Relaxed surfaces of CuMnS2 (I-42d)

Miller indices refer to the conventional cell with roughly a = 5.3 Å, c = 10.7 Å. A slab's termination, or an adsorbate's site, needn't be the most stable one. Unless it was free, the lattice is the bulk crystal's, which may come from another functional.

A (112) slab (8 Cu, 8 Mn and 16 S atoms, net moment 32 μB), relaxed in r2SCAN with the first 16 atoms held:
32
Lattice="6.5474 0 0 0 7.5187 0 0 0 24.3182" pbc="T T F"
S 2.201 3.717 10.218
S 5.475 5.682 10.218
S 2.152 0.043 10.288
S 5.426 1.837 10.288
Cu 0 0 11.022
Cu 3.274 1.88 11.022
Mn 0 3.759 11.022
Mn 3.274 5.639 11.022
S 3.316 1.922 13.296
S 0.043 7.476 13.296
S 6.541 3.802 13.366
S 3.267 5.596 13.366
Mn 4.389 0 14.1
Mn 1.115 1.88 14.1
Cu 4.389 3.759 14.1
Cu 1.115 5.639 14.1
S 1.074 1.907 7.321
S 4.389 3.757 7.341
S 1.115 5.641 7.341
S 4.348 7.491 7.321
Cu 2.217 3.77 7.915
Cu 5.49 5.629 7.915
Mn 5.427 1.887 7.963
Mn 2.153 7.512 7.963
Mn 2.36 3.888 15.897
Mn 5.634 5.511 15.897
Cu 2.384 0.065 16.437
Cu 5.657 1.814 16.437
S 1.277 1.931 16.504
S 4.55 7.467 16.504
S 4.514 3.649 16.577
S 1.24 5.749 16.577

A (100) slab (8 Cu, 8 Mn and 16 S atoms, net moment 32 μB), relaxed in r2SCAN:
32
Lattice="5.3165 0 0 0 10.7211 0 0 0 24.913" pbc="T T F"
S 1.17 1.281 8.277
Cu 2.655 2.805 8.348
S 4.203 4.256 8.38
S 3.96 9.37 8.414
S 1.24 6.652 8.472
Mn 2.61 7.983 9.473
Mn 2.742 0.246 9.649
Mn 5.3 2.723 9.649
Cu 2.597 5.238 9.643
Cu 5.285 8.06 9.754
S 1.342 9.416 11.017
S 1.43 3.939 11.098
S 3.872 6.734 11.059
S 4.113 1.383 11.176
Mn 5.293 5.271 12.306
Cu 2.718 2.649 12.441
Cu 0.06 0.031 12.472
Mn 2.635 8.13 12.607
S 1.455 1.297 13.738
S 4.088 9.463 13.815
S 4 3.986 13.896
S 1.214 6.668 13.854
Cu 2.627 5.341 15.159
Mn 0.083 2.434 15.264
Cu 5.255 8.164 15.27
Mn 2.642 10.678 15.264
Mn 5.268 5.418 15.44
S 3.898 6.749 16.441
S 1.302 4.032 16.499
S 1.544 9.145 16.533
S 3.828 1.4 16.636
Cu 5.314 10.596 16.565

A (110) slab (6 Cu, 6 Mn and 12 S atoms, net moment 24 μB), relaxed in r2SCAN:
24
Lattice="6.5474 0 0 -2.2303 6.1558 0 0 0 23.7639" pbc="T T F"
S 2.076 5.337 7.001
S 0.059 2.291 7.085
Mn 6.248 0.1 7.644
Cu 1.946 3.268 7.719
Cu 1.162 6.065 8.921
Mn -1.034 3.055 8.982
S 3.32 2.201 9.068
S -1.018 5.387 9.149
S 2.213 5.396 10.876
S -0.006 2.269 10.966
Mn 2.213 3.046 10.971
Cu -2.177 6.145 10.966
Cu -1.062 3.067 12.798
S -1.122 5.347 12.798
Mn 1.098 6.124 12.793
S 3.328 2.318 12.888
S 0.097 2.309 14.615
S 2.205 5.279 14.696
Cu 2.277 2.987 14.843
Mn -2.149 6.133 14.782
Cu 3.062 0.19 16.045
Mn 5.132 3.178 16.12
S -1.056 5.369 16.679
S 3.192 2.259 16.763

A (102) slab (12 Cu, 12 Mn and 24 S atoms, net moment 48 μB), relaxed in r2SCAN:
48
Lattice="5.3165 0 0 0 15.0998 0 0 0 23.8029" pbc="T T F"
S 1.223 15.039 6.905
S 1.368 3.759 7.044
S 1.355 11.273 7.08
S 1.416 7.549 7.184
Mn 2.358 1.779 7.67
Cu 2.305 5.625 7.719
Mn 2.337 13.196 7.667
Cu 2.339 9.444 7.763
Cu 0.133 15.067 8.899
Mn 0.061 3.823 8.964
Mn 0.096 7.577 9.019
Cu 0.165 11.319 8.977
S 4.141 1.834 9.141
S 4.009 5.711 9.119
S 4.084 9.5 9.099
S 4.137 13.182 9.114
S 1.418 0.022 10.832
Cu 2.731 1.886 10.945
S 1.444 3.77 10.901
Cu 2.674 5.677 10.981
S 1.36 7.539 11.004
Mn 2.717 9.462 11.022
S 1.332 11.36 10.974
Mn 2.777 13.21 11.034
Mn 0.119 0.049 12.769
S 3.991 1.899 12.829
Mn 0.059 3.797 12.781
S 4.018 5.72 12.799
Cu 0.016 7.582 12.822
S 4.102 9.489 12.902
Cu 0.072 11.373 12.858
S 4.077 13.237 12.971
S 1.479 0.077 14.689
S 1.426 3.759 14.704
S 1.351 7.548 14.684
S 1.483 11.425 14.662
Cu 2.823 1.94 14.826
Mn 2.754 5.682 14.784
Mn 2.72 9.436 14.839
Cu 2.791 13.292 14.904
Cu 4.997 3.815 16.04
Mn 4.995 0.063 16.136
Cu 4.963 7.634 16.083
Mn 5.016 11.48 16.133
S 4.074 5.71 16.618
S 4.013 1.986 16.723
S 4.027 9.5 16.759
S 3.881 13.319 16.898

A (111) slab (12 Cu, 12 Mn and 24 S atoms, net moment 48 μB), relaxed in r2SCAN with the first 20 atoms held:
48
Lattice="7.5187 0 0 -3.7593 11.3611 0 0 0 24.5196" pbc="T T F"
Cu 1.88 1.907 10.284
Mn 5.639 1.907 10.284
S 1.837 8.867 10.688
S -1.837 8.838 10.768
Cu 0 10.117 11.171
Mn 3.759 10.117 11.171
S 3.802 5.715 11.574
S -0.043 5.687 11.655
Cu -1.88 6.966 12.058
Mn 1.88 6.966 12.058
S 5.682 2.536 12.542
S 1.837 2.564 12.461
Cu 0 3.815 12.945
Mn 3.759 3.815 12.945
S 0.043 10.774 13.348
S 3.717 10.746 13.429
Mn 1.88 0.663 13.832
Cu 5.639 0.663 13.832
S -1.922 7.623 14.235
S 1.922 7.594 14.316
S 1.943 9.972 7.013
S -1.903 9.868 7.193
Cu 3.746 10.683 8.019
Mn 0.084 10.562 8.091
S 0.049 6.924 8.235
S 3.719 6.901 8.22
Cu 1.914 8.209 8.435
Mn -1.928 8.024 8.56
S 5.637 3.831 9.014
S 1.87 3.828 9.1
Mn 0.022 5.003 9.446
Cu 3.75 4.999 9.4
S 0.045 0.655 9.78
S 3.713 0.651 9.877
Mn -0.018 8.87 14.769
Cu 3.767 8.924 14.871
Cu 1.941 5.552 15.003
S 0.067 4.456 15.238
Mn 5.602 5.591 15.243
S 3.705 4.303 15.311
Mn -0.16 2.18 15.38
Cu 3.628 2.194 15.885
S 1.759 1.128 16.188
S 5.501 1.129 16.199
Cu -2.019 10.346 16.744
Mn 2.005 10.295 16.854
S -0.064 9.369 17.048
S 3.813 9.012 17.141

A (213) slab (12 Cu, 12 Mn and 24 S atoms, net moment 48 μB), relaxed in r2SCAN with the first 18 atoms held:
48
Lattice="6.5474 0 0 2.1585 11.6905 0 0 0 25.8873" pbc="T T F"
Mn 7.663 8.256 10.829
S 1.109 0.345 11.099
Cu 4.389 10.07 11.324
S 4.431 2.177 11.526
Cu 5.504 0.193 11.819
S 1.158 4.072 12.044
Mn 2.23 2.006 12.314
S 4.382 5.867 12.606
Mn 5.504 3.819 12.809
S 7.656 7.598 13.079
Cu 2.23 5.633 13.304
S 4.431 9.43 13.506
Cu 5.504 7.446 13.798
S 7.705 11.326 14.023
Mn 2.23 9.259 14.293
S 2.224 1.43 14.586
Mn 5.504 11.073 14.788
S 5.497 3.161 15.058
S 5.563 9.514 6.86
S 2.295 11.023 7.711
S 3.339 1.193 8.224
Cu 3.822 9.479 8.203
Cu 5.978 7.995 8.292
Mn 6.637 10.897 8.325
S 6.608 2.935 8.683
Mn 1.159 1.016 8.87
S 3.355 4.755 9.143
Cu 4.462 2.814 9.319
S 6.619 6.481 9.664
Cu 1.244 4.473 9.762
S 3.326 8.444 10.107
Mn 4.371 6.361 10.318
S 6.556 10.314 10.605
Cu 6.624 1.156 15.371
S 2.131 4.843 15.431
Cu 3.358 2.954 15.897
S 5.557 6.867 16.005
Mn 3.284 6.642 16.249
Mn 6.541 4.792 16.387
Cu 6.651 8.647 16.636
S 2.291 8.686 16.653
Cu 3.433 10.488 17.11
S 5.614 10.507 17.14
Mn 4.508 0.871 17.402
S 0.239 0.637 17.663
S 3.523 2.762 18.184
Mn 1.264 2.623 18.272
S 6.581 4.444 18.608
